Relaxed point defects in Hf3ZrO8 (P-1)

Each is one defect in a periodic cell, named by the atoms that it adds and removes. Nearby atoms may have rearranged, and its site needn't be the most stable one. Unless it was free, the lattice is the bulk crystal's, which may come from another functional.

Sb in place of one Hf atom (Hf23O64SbZr8, atomic moments summing to 0.9 μB), loosely relaxed in HSE06:
96
Lattice="1.7794 10.4583 -0.0022 -9.3587 5.2644 0.0025 -0.8717 -5.2199 10.3862" pbc="T T T"
Hf -0.445 4.142 0.211
Hf -5.578 4.164 0.214
Hf -4.63 9.355 0.223
Hf 0.439 9.377 0.198
O -2.093 0.795 0.887
O -6.321 6.039 0.891
O -1.196 6.016 0.888
O -5.371 11.251 0.88
O -4.455 2.5 1.255
O -4.013 5.129 1.323
O -9.136 5.162 1.323
O -3.557 7.722 1.25
O -8.688 7.75 1.25
O -3.113 10.352 1.332
O -7.821 13.022 1.276
O -8.252 10.362 1.354
O -6.751 3.418 1.706
O -1.629 3.399 1.697
O -5.852 8.65 1.701
O -0.751 8.632 1.695
Hf -0.893 1.53 2.368
Hf -5.124 6.771 2.373
Hf -0.006 6.764 2.368
Hf -4.22 12.017 2.399
Zr -8.469 3.744 2.809
Zr -3.333 3.722 2.81
Zr -7.567 8.958 2.825
Zr -2.439 8.95 2.824
O -2.596 1.822 3.482
O -6.826 7.061 3.479
O -1.702 7.054 3.486
O -5.944 12.291 3.471
O -0.232 0.13 3.856
O 0.204 2.73 3.928
O -4.919 2.75 3.936
O -4.464 5.375 3.858
O 0.659 5.362 3.865
O -4.029 7.979 3.939
O 1.097 7.961 3.947
O -3.57 10.609 3.869
O -7.27 4.463 4.319
O -2.14 4.458 4.303
O -6.378 9.699 4.318
O -1.248 9.684 4.317
Hf -3.772 1.106 4.982
Hf -8.018 6.35 4.973
Hf -2.894 6.332 4.971
Hf -7.131 11.583 4.97
Hf -1.322 -1.07 5.414
Hf -5.564 4.172 5.411
Hf -0.435 4.155 5.401
Hf -4.674 9.397 5.417
O -7.201 0.824 6.071
O -2.068 0.807 6.072
O -1.19 6.033 6.069
O -6.304 6.053 6.062
O -4.428 2.525 6.445
O -8.656 7.78 6.428
O -3.534 7.752 6.447
O -4.878 -0.104 6.525
O -9.543 2.55 6.455
O -3.988 5.128 6.519
O -9.101 5.15 6.513
O -8.226 10.382 6.522
O -2.514 -1.793 6.902
O -1.64 3.434 6.875
O -6.747 3.454 6.904
O -5.861 8.677 6.906
Zr -6.006 1.551 7.568
Zr -0.865 1.551 7.576
Zr -5.11 6.78 7.565
Zr 0.002 6.768 7.568
Hf -4.218 -1.503 8.011
Hf -8.464 3.733 7.994
Hf -3.319 3.723 8.001
Hf -7.58 8.99 8.011
O -7.713 1.877 8.683
O -2.593 1.851 8.674
O -6.845 7.099 8.663
O -1.71 7.082 8.677
O -0.22 0.092 9.032
O -0.654 -2.478 9.132
O -5.33 0.138 9.057
O -4.883 2.763 9.131
O 0.177 2.84 9.059
O -4.446 5.366 9.057
O 0.688 5.38 9.057
O -4.003 7.998 9.132
O -3.022 -0.773 9.495
O -7.235 4.47 9.5
O -2.144 4.468 9.49
O -6.369 9.711 9.494
Hf -8.896 1.132 10.173
Hf -3.762 1.1 10.164
Sb -7.923 6.288 10.192
Hf -2.885 6.339 10.169

Sb in place of one Hf atom (Hf23O64SbZr8, charge -1), loosely relaxed in HSE06:
96
Lattice="1.7794 10.4583 -0.0022 -9.3587 5.2644 0.0025 -0.8717 -5.2199 10.3862" pbc="T T T"
Hf -5.577 4.162 0.217
Hf -0.437 4.153 0.207
Hf -4.617 9.344 0.227
Hf 0.445 9.369 0.214
O -2.093 0.786 0.891
O -6.315 6.042 0.884
O -1.212 6.027 0.879
O -5.281 11.238 0.87
O -4.453 2.5 1.256
O -4.018 5.127 1.325
O -9.121 5.194 1.318
O -8.686 7.749 1.251
O -3.575 7.715 1.251
O -3.071 10.339 1.334
O -8.353 10.323 1.443
O -7.897 13.146 1.405
O -6.753 3.419 1.706
O -1.644 3.388 1.687
O -0.825 8.619 1.66
O -5.859 8.661 1.702
Hf -0.887 1.535 2.358
Hf -5.134 6.774 2.373
Hf -0.007 6.768 2.366
Hf -4.209 12.022 2.404
Zr -8.492 3.747 2.804
Zr -3.329 3.723 2.809
Zr -7.585 8.967 2.834
Zr -2.44 8.95 2.827
O -2.592 1.823 3.485
O -6.835 7.056 3.471
O -1.702 7.056 3.497
O -5.95 12.287 3.461
O -0.237 0.13 3.847
O 0.197 2.733 3.928
O -4.911 2.758 3.94
O -4.459 5.38 3.854
O 0.657 5.377 3.911
O -4.038 7.98 3.938
O -3.566 10.618 3.871
O 1.096 7.961 3.998
O -7.266 4.462 4.325
O -2.132 4.461 4.296
O -6.376 9.707 4.317
O -1.244 9.685 4.323
Hf -3.761 1.108 4.985
Hf -8.018 6.343 4.968
Hf -2.89 6.33 4.968
Hf -7.133 11.591 4.975
Hf -1.319 -1.069 5.43
Hf -5.566 4.175 5.411
Hf -0.433 4.155 5.411
Hf -4.668 9.408 5.41
O -6.286 6.065 6.039
O -7.191 0.836 6.061
O -2.063 0.806 6.077
O -1.194 6.027 6.082
O -4.427 2.524 6.444
O -8.647 7.78 6.42
O -3.515 7.761 6.435
O -4.872 -0.099 6.527
O -9.545 2.546 6.479
O -9.074 5.149 6.485
O -3.979 5.125 6.511
O -8.223 10.384 6.533
O -2.512 -1.794 6.913
O -1.651 3.425 6.86
O -6.745 3.46 6.902
O -5.84 8.7 6.891
Zr -5.086 6.788 7.544
Zr -0.849 1.539 7.595
Zr -6.007 1.557 7.566
Zr 0.005 6.76 7.583
Hf -4.219 -1.502 8.017
Hf -8.481 3.725 8
Hf -3.311 3.721 7.998
Hf -7.576 8.988 8.005
O -6.802 7.104 8.591
O -2.593 1.844 8.671
O -7.715 1.862 8.675
O -1.711 7.08 8.681
O -0.32 -0.009 8.946
O 0.144 2.891 9.011
O -4.44 5.364 9.049
O -5.344 0.139 9.054
O -4.872 2.758 9.126
O 0.695 5.381 9.065
O -4.002 7.997 9.132
O -0.654 -2.517 9.15
O -3.051 -0.781 9.512
O -7.211 4.44 9.478
O -2.143 4.468 9.485
O -6.372 9.696 9.501
Hf -8.903 1.13 10.176
Hf -3.768 1.098 10.161
Sb -7.835 6.291 10.164
Hf -2.886 6.327 10.171

Cr in place of one Zr atom (CrHf24O64Zr7, charge +2), loosely relaxed in r2SCAN:
96
Lattice="1.7794 10.4583 -0.0022 -9.3587 5.2644 0.0025 -0.8717 -5.2199 10.3862" pbc="T T T"
Hf -4.635 9.401 0.147
Hf -5.553 4.147 0.196
Hf -0.425 4.082 0.249
Hf 0.424 9.332 0.211
O -2.091 0.764 0.904
O -6.306 6.012 0.887
O -1.091 5.966 0.945
O -5.461 11.202 0.928
O -4.449 2.494 1.248
O -8.682 7.659 1.2
O -3.634 7.747 1.244
O -7.847 12.844 1.248
O -9.148 5.077 1.312
O -3.974 5.124 1.326
O -3.131 10.361 1.318
O -6.768 3.383 1.649
O -1.63 3.361 1.685
O -6.023 8.589 1.715
O -0.765 8.636 1.718
O -8.173 10.013 1.793
Hf -0.873 1.515 2.33
Hf -5.073 6.693 2.358
Hf -4.253 12.004 2.372
Hf -0.052 6.8 2.485
Zr -3.324 3.699 2.823
Zr -8.441 3.763 2.809
Cr -7.378 8.82 2.779
Zr -2.48 8.989 2.825
O -6.857 7.081 3.373
O -2.546 1.842 3.519
O -1.791 7.099 3.499
O -5.953 12.296 3.498
O 0.445 2.924 3.784
O -0.212 0.25 3.886
O -4.925 2.742 3.93
O -4.473 5.366 3.859
O -4.14 7.999 3.913
O 1.108 8.1 3.924
O -3.616 10.606 3.866
O -6.597 9.631 4.019
O 0.489 5.657 4.098
O -7.248 4.514 4.278
O -2.122 4.473 4.299
O -1.266 9.71 4.314
Hf -3.778 1.129 4.966
Hf -2.905 6.322 4.997
Hf -8.005 6.398 4.975
Hf -7.208 11.709 4.992
Hf -1.336 -1.011 5.428
Hf -5.568 4.158 5.406
Hf -0.402 4.227 5.378
Hf -4.617 9.392 5.428
O -6.301 6.062 6.035
O -5.475 11.205 6.012
O -2.096 0.828 6.101
O -1.253 6.021 6.15
O -4.428 2.521 6.445
O -9.556 2.601 6.442
O -8.669 7.813 6.378
O -3.522 7.78 6.431
O -4.896 -0.114 6.519
O -4 5.128 6.527
O -8.192 10.417 6.537
O -9.096 5.193 6.562
O -5.907 8.652 6.786
O -2.519 -1.776 6.9
O -6.775 3.437 6.873
O -1.615 3.437 6.888
Zr -5.093 6.786 7.543
Zr -6.019 1.538 7.55
Zr -0.863 1.565 7.578
Zr 0 6.774 7.59
Hf -4.193 -1.489 8.032
Hf -3.308 3.716 7.991
Hf -8.457 3.754 8.022
Hf -7.56 9.013 7.983
O -7.717 1.869 8.667
O -2.556 1.856 8.719
O -6.805 7.109 8.66
O -1.697 7.104 8.713
O -0.656 -2.468 9.108
O -5.28 0.147 9.065
O -4.88 2.757 9.112
O 0.268 2.773 9.098
O 0.681 5.349 9.063
O -4.468 5.357 9.075
O -4.009 7.998 9.104
O -0.165 0.129 9.176
O -6.323 9.698 9.435
O -2.978 -0.777 9.526
O -7.244 4.462 9.518
O -2.137 4.462 9.489
Hf -8.885 1.102 10.148
Hf -7.931 6.399 10.12
Hf -3.721 1.094 10.181
Hf -2.873 6.338 10.18

Cr in place of one Zr atom (CrHf24O64Zr7, charge -2, atomic moments summing to 3.5 μB), loosely relaxed in r2SCAN:
96
Lattice="1.7794 10.4583 -0.0022 -9.3587 5.2644 0.0025 -0.8717 -5.2199 10.3862" pbc="T T T"
Hf -0.418 4.137 0.243
Hf -5.573 4.168 0.218
Hf -4.683 9.383 0.222
Hf 0.442 9.367 0.234
O -2.102 0.782 0.91
O -6.332 6.046 0.879
O -1.214 6.015 0.907
O -5.419 11.284 0.873
O -8.775 7.699 1.154
O -3.521 7.722 1.244
O -4.45 2.497 1.256
O -9.133 5.135 1.331
O -4.017 5.135 1.323
O -8.26 10.389 1.331
O -3.113 10.361 1.323
O -7.783 12.978 1.26
O -6.736 3.428 1.709
O -1.655 3.413 1.698
O -0.732 8.617 1.704
O -5.806 8.651 1.686
Hf -0.869 1.559 2.377
Hf 0.02 6.714 2.397
Hf -5.14 6.802 2.366
Hf -4.24 11.997 2.369
Cr -7.495 8.801 2.701
Zr -3.347 3.729 2.824
Zr -8.463 3.751 2.822
Zr -2.45 8.942 2.815
O -2.61 1.819 3.482
O -6.809 7.046 3.478
O -1.72 7.044 3.484
O -5.933 12.3 3.471
O -0.234 0.14 3.861
O 0.166 2.722 3.922
O -4.941 2.75 3.945
O -4.473 5.38 3.865
O -4.032 7.982 3.942
O 1.098 7.996 3.911
O -3.576 10.611 3.859
O 0.539 5.481 3.974
O -2.155 4.445 4.326
O -7.27 4.476 4.324
O -1.246 9.678 4.312
O -6.392 9.709 4.398
Hf -8.013 6.405 4.932
Hf -7.126 11.531 4.934
Hf -3.786 1.104 4.974
Hf -2.897 6.339 4.98
Hf -0.384 4.158 5.344
Hf -1.306 -1.08 5.403
Hf -5.563 4.183 5.408
Hf -4.724 9.417 5.391
O -2.072 0.808 6.065
O -7.178 0.863 6.078
O -1.216 6.033 6.099
O -6.305 6.075 6.063
O -9.542 2.548 6.427
O -4.403 2.534 6.442
O -8.628 7.783 6.446
O -4.854 -0.092 6.531
O -3.988 5.123 6.524
O -9.1 5.154 6.518
O -3.529 7.747 6.459
O -8.213 10.375 6.556
O -2.518 -1.788 6.885
O -1.608 3.442 6.89
O -6.734 3.474 6.908
O -5.845 8.703 6.951
Zr -0.866 1.544 7.553
Zr -5.989 1.555 7.57
Zr -5.122 6.785 7.577
Zr 0.017 6.761 7.551
Hf -4.216 -1.498 8.008
Hf -3.306 3.734 7.999
Hf -8.456 3.753 8.001
Hf -7.57 8.969 8.024
O -7.718 1.867 8.672
O -2.586 1.851 8.676
O -6.847 7.081 8.687
O -1.697 7.086 8.691
O -0.659 -2.458 9.084
O -5.335 0.142 9.064
O -0.214 0.124 9.05
O -4.88 2.778 9.128
O 0.22 2.75 9.144
O -4.428 5.38 9.054
O 0.668 5.352 9.069
O -4 8.009 9.142
O -3.009 -0.768 9.486
O -7.257 4.468 9.491
O -2.123 4.459 9.493
O -6.372 9.692 9.505
Hf -8.913 1.137 10.158
Hf -3.756 1.104 10.172
Hf -8.031 6.332 10.208
Hf -2.875 6.342 10.174

Cr in place of one Zr atom (CrHf48O128Zr15, atomic moments summing to 1.8 μB), relaxed in r2SCAN:
192
Lattice="-8.469 10.4936 0.0014 -10.2303 0.0445 10.3886 10.2664 -0.026 10.3815" pbc="T T T"
O -4.009 5.131 1.325
O -8.232 10.389 1.331
O -1.614 3.402 1.707
O -5.855 8.654 1.704
Hf -0.85 1.559 2.375
Hf -5.125 6.775 2.376
Zr -3.333 3.724 2.821
Zr -7.568 8.981 2.818
O -2.566 1.829 3.5
O -6.833 7.067 3.485
O -0.228 0.168 3.877
O -4.924 2.746 3.939
O 0.33 2.8 3.856
O -4.479 5.377 3.866
O -9.158 8.013 3.943
O -4.052 7.979 3.945
O -7.273 4.47 4.326
O -2.149 4.451 4.323
O -11.5 9.714 4.322
O -6.368 9.72 4.306
Hf -3.778 1.11 4.97
Hf 1.345 1.114 4.977
Hf -2.901 6.338 4.984
Hf -8.02 6.363 4.981
Hf -5.558 4.172 5.414
Hf -0.399 4.181 5.363
Hf -9.79 9.423 5.422
Hf -4.671 9.397 5.418
O -2.076 0.81 6.072
O 3.057 0.797 6.06
O -1.215 6.037 6.104
O -6.314 6.062 6.072
O -4.413 2.53 6.444
O 0.703 2.517 6.419
O -3.993 5.13 6.534
O 1.153 5.114 6.532
O -9.107 5.15 6.538
O -8.649 7.78 6.455
O -3.534 7.764 6.457
O -13.339 10.388 6.524
O -8.208 10.384 6.526
O -3.089 10.359 6.524
O 3.477 3.417 6.859
O -6.747 3.464 6.909
O -1.614 3.452 6.896
O -10.98 8.708 6.91
O -5.866 8.693 6.908
O -0.732 8.682 6.908
Zr -0.877 1.547 7.562
Zr 4.25 1.519 7.566
Zr -5.999 1.554 7.57
Zr -10.232 6.799 7.585
Zr -5.128 6.785 7.583
Zr 0.005 6.762 7.57
Hf -8.451 3.748 8.026
Hf -3.313 3.733 8.003
Hf 1.791 3.721 8.007
Hf -12.691 8.988 8.014
Hf -7.569 8.977 8.026
Hf -2.436 8.962 8.017
O 2.526 1.836 8.669
O -7.714 1.866 8.687
O -2.597 1.851 8.676
O -11.95 7.116 8.686
O -6.839 7.097 8.707
O -1.708 7.088 8.694
O -5.336 0.14 9.061
O -0.213 0.129 9.062
O 4.917 0.111 9.059
O 5.356 2.742 9.126
O -4.893 2.779 9.133
O 0.233 2.765 9.126
O -9.559 5.391 9.089
O -4.457 5.367 9.078
O 0.677 5.357 9.067
O -14.259 8.028 9.126
O -9.136 8.022 9.148
O -4.006 8.004 9.139
O 1.123 7.991 9.132
O -10.007 2.789 9.163
O 2.997 4.445 9.481
O -12.357 4.492 9.512
O -7.25 4.472 9.507
O -2.13 4.465 9.497
O -16.609 9.735 9.495
O -11.495 9.728 9.497
O -6.363 9.713 9.498
O -1.236 9.694 9.501
Hf -8.885 1.136 10.184
Hf -3.774 1.115 10.164
Hf 1.349 1.1 10.166
Hf 6.486 1.081 10.175
Hf -2.885 6.345 10.178
Hf 2.24 6.329 10.169
Hf -13.116 6.363 10.177
Hf -8.023 6.352 10.221
Hf 4.698 4.139 10.593
Hf -5.558 4.183 10.587
Hf -0.428 4.161 10.598
Hf -14.906 9.422 10.595
Hf -9.795 9.42 10.61
Hf -4.659 9.406 10.599
Hf 0.468 9.393 10.602
Hf -10.614 4.201 10.67
O -7.18 0.814 11.283
O -2.08 0.819 11.277
O 3.052 0.795 11.274
O 8.196 0.786 11.276
O -6.301 6.038 11.288
O -1.182 6.04 11.281
O 3.944 6.023 11.268
O -11.421 6.07 11.296
O -4.481 2.526 11.638
O 0.69 2.502 11.634
O 5.819 2.477 11.634
O -3.542 7.741 11.642
O 1.586 7.73 11.636
O -13.791 7.77 11.637
O -8.659 7.772 11.647
O -9.476 2.538 11.673
O -3.993 5.139 11.714
O 1.135 5.134 11.71
O -13.339 10.402 11.708
O -8.229 10.403 11.709
O -3.098 10.376 11.711
O -9.091 5.153 11.809
O -6.832 3.398 12.092
O -1.61 3.424 12.09
O 3.521 3.406 12.087
O -10.961 8.684 12.101
O -5.836 8.663 12.086
O -0.713 8.651 12.091
Hf -5.965 1.516 12.755
Hf -0.875 1.546 12.758
Hf 4.251 1.524 12.756
Hf -10.215 6.778 12.792
Hf -5.114 6.788 12.764
Hf 0.018 6.775 12.76
Cr -8.265 3.541 13.205
Zr -3.323 3.739 13.202
Zr 1.802 3.724 13.2
Zr -12.675 8.986 13.206
Zr -7.554 8.998 13.197
Zr -2.432 8.964 13.202
O -2.592 1.826 13.859
O 2.545 1.814 13.866
O -7.654 1.867 13.877
O -11.961 7.094 13.873
O -6.82 7.073 13.866
O -1.691 7.052 13.868
O 4.905 0.123 14.245
O -5.344 0.154 14.249
O -0.217 0.163 14.249
O -4.474 5.378 14.245
O -4.93 2.76 14.306
O 0.212 2.752 14.325
O 0.668 5.381 14.252
O -4.022 7.983 14.326
O -9.126 8.055 14.318
O -9.697 5.552 14.38
O -7.375 4.397 14.552
O -2.133 4.457 14.708
O -11.485 9.726 14.717
O -6.357 9.716 14.703
Hf -8.06 6.38 15.322
Hf -3.764 1.115 15.363
Hf 1.358 1.108 15.361
Hf -2.881 6.342 15.359
Hf -5.555 4.155 15.778
Hf -0.415 4.168 15.801
Hf -9.771 9.439 15.803
Hf -4.651 9.407 15.795
O -6.327 6.005 16.405
O -2.053 0.834 16.452
O 3.069 0.801 16.453
O -1.172 6.053 16.456
O -4.406 2.548 16.815
O 0.731 2.529 16.838
O -8.643 7.786 16.819
O -3.516 7.754 16.829
O -3.989 5.119 16.889
O -8.192 10.391 16.914
O -1.598 3.461 17.295
O -5.85 8.678 17.272
Zr -5.117 6.766 17.928
Zr -0.853 1.55 17.965
Hf -3.294 3.75 18.412
Hf -7.546 8.986 18.396
O -6.823 7.094 19.047
O -2.582 1.86 19.06
O -4.42 5.378 19.437
O -0.185 0.138 19.451

Cr in place of one Zr atom (CrHf48O128Zr15, charge -1, atomic moments summing to 2.7 μB), loosely relaxed in r2SCAN:
192
Lattice="-8.469 10.4936 0.0014 -10.2303 0.0445 10.3886 10.2664 -0.026 10.3815" pbc="T T T"
O -4.013 5.133 1.327
O -8.233 10.388 1.333
O -1.623 3.404 1.708
O -5.858 8.656 1.708
Hf -0.856 1.559 2.392
Hf -5.126 6.777 2.378
Zr -3.339 3.725 2.822
Zr -7.573 8.979 2.823
O -2.591 1.817 3.488
O -6.836 7.064 3.486
O -0.239 0.14 3.873
O -4.932 2.747 3.943
O 0.226 2.75 3.91
O -4.486 5.379 3.866
O -9.163 8.002 3.946
O -4.056 7.983 3.944
O -2.166 4.447 4.329
O -7.274 4.468 4.327
O -11.505 9.71 4.327
O -6.379 9.71 4.316
Hf -3.783 1.108 4.973
Hf 1.337 1.126 4.962
Hf -2.901 6.338 4.984
Hf -8.022 6.359 4.981
Hf -5.559 4.172 5.416
Hf -0.399 4.166 5.361
Hf -9.79 9.421 5.422
Hf -4.675 9.405 5.415
O -2.078 0.81 6.069
O 3.056 0.807 6.056
O -1.22 6.041 6.102
O -6.315 6.062 6.07
O -4.413 2.53 6.445
O 0.715 2.514 6.444
O -9.105 5.15 6.536
O -3.995 5.128 6.531
O 1.139 5.109 6.544
O -8.649 7.779 6.453
O -3.534 7.765 6.456
O -13.338 10.389 6.527
O -8.215 10.381 6.527
O -3.091 10.357 6.525
O -1.617 3.446 6.898
O 3.49 3.425 6.902
O -6.747 3.464 6.909
O -10.98 8.708 6.912
O -5.865 8.698 6.911
O -0.732 8.682 6.907
Zr -0.875 1.546 7.562
Zr 4.249 1.522 7.566
Zr -5.997 1.555 7.573
Zr -10.232 6.799 7.583
Zr -5.124 6.785 7.582
Zr 0.007 6.759 7.562
Hf -8.451 3.75 8.028
Hf -3.315 3.732 8.008
Hf 1.791 3.718 8.011
Hf -12.69 8.989 8.017
Hf -7.568 8.977 8.025
Hf -2.436 8.96 8.016
O -2.596 1.85 8.678
O 2.527 1.832 8.681
O -7.718 1.864 8.681
O -11.952 7.114 8.685
O -6.842 7.096 8.694
O -1.709 7.088 8.693
O -5.335 0.139 9.06
O -0.211 0.127 9.064
O 4.918 0.11 9.063
O 5.356 2.744 9.133
O -4.892 2.772 9.133
O 0.228 2.76 9.136
O -9.567 5.39 9.079
O -4.441 5.376 9.063
O 0.676 5.358 9.073
O -14.255 8.032 9.13
O -9.137 8.021 9.146
O -4.008 8.007 9.139
O 1.121 7.99 9.136
O -10.011 2.79 9.156
O 2.992 4.445 9.497
O -12.37 4.493 9.503
O -7.255 4.474 9.503
O -2.126 4.462 9.499
O -16.614 9.731 9.495
O -11.491 9.722 9.499
O -6.363 9.71 9.5
O -1.237 9.693 9.502
Hf -8.89 1.132 10.18
Hf -3.771 1.113 10.168
Hf 1.348 1.099 10.169
Hf 6.486 1.082 10.174
Hf -8.021 6.348 10.218
Hf -2.887 6.344 10.176
Hf 2.237 6.33 10.171
Hf -13.123 6.364 10.175
Hf 4.696 4.139 10.597
Hf -5.561 4.169 10.613
Hf -0.425 4.16 10.602
Hf -14.91 9.427 10.598
Hf -9.792 9.416 10.613
Hf -4.657 9.407 10.601
Hf 0.466 9.395 10.604
Hf -10.633 4.201 10.657
O -7.184 0.814 11.267
O -2.07 0.815 11.277
O 3.053 0.796 11.276
O 8.191 0.784 11.274
O -1.181 6.041 11.281
O 3.941 6.024 11.274
O -11.433 6.071 11.293
O -6.29 6.06 11.269
O -4.42 2.51 11.635
O 0.696 2.5 11.639
O 5.814 2.476 11.635
O -3.538 7.743 11.641
O 1.582 7.729 11.639
O -13.795 7.771 11.639
O -8.66 7.771 11.647
O -9.498 2.535 11.659
O -3.983 5.142 11.713
O 1.135 5.133 11.716
O -13.343 10.404 11.705
O -8.226 10.4 11.711
O -3.097 10.376 11.714
O -9.107 5.159 11.778
O -6.721 3.422 12.091
O -1.599 3.424 12.095
O 3.52 3.406 12.093
O -10.964 8.686 12.099
O -5.83 8.672 12.09
O -0.714 8.652 12.095
Hf -5.985 1.556 12.749
Hf -0.873 1.543 12.76
Hf 4.251 1.524 12.758
Hf -10.22 6.777 12.793
Hf -5.113 6.784 12.76
Hf 0.015 6.773 12.761
Cr -8.343 3.528 13.126
Zr -3.324 3.736 13.203
Zr 1.8 3.722 13.203
Zr -12.68 8.995 13.206
Zr -7.552 8.992 13.202
Zr -2.435 8.961 13.206
O -7.695 1.845 13.847
O -2.577 1.824 13.868
O 2.545 1.812 13.868
O -11.97 7.093 13.869
O -6.811 7.087 13.86
O -1.691 7.051 13.87
O 4.902 0.123 14.246
O -4.457 5.385 14.241
O -5.344 0.159 14.252
O -0.215 0.157 14.251
O 0.216 2.748 14.329
O -4.908 2.75 14.312
O 0.667 5.376 14.252
O -9.131 8.043 14.31
O -4.021 7.985 14.331
O -9.709 5.532 14.366
O -7.326 4.438 14.629
O -2.125 4.457 14.707
O -11.486 9.721 14.715
O -6.355 9.717 14.708
Hf -8.036 6.327 15.304
Hf -3.767 1.119 15.364
Hf 1.358 1.106 15.363
Hf -2.885 6.337 15.364
Hf -5.618 4.173 15.745
Hf -0.415 4.166 15.802
Hf -9.769 9.427 15.799
Hf -4.65 9.408 15.8
O -6.315 6.043 16.43
O -2.051 0.829 16.453
O 3.071 0.805 16.452
O -1.168 6.051 16.457
O -4.409 2.536 16.824
O 0.729 2.525 16.838
O -8.644 7.781 16.822
O -3.51 7.76 16.831
O -3.983 5.133 16.894
O -8.191 10.387 16.912
O -1.602 3.459 17.292
O -5.842 8.689 17.283
Zr -5.108 6.77 17.934
Zr -0.858 1.547 17.962
Hf -3.311 3.75 18.396
Hf -7.549 8.979 18.393
O -2.585 1.86 19.057
O -6.82 7.094 19.056
O -0.191 0.135 19.448
O -4.428 5.377 19.442
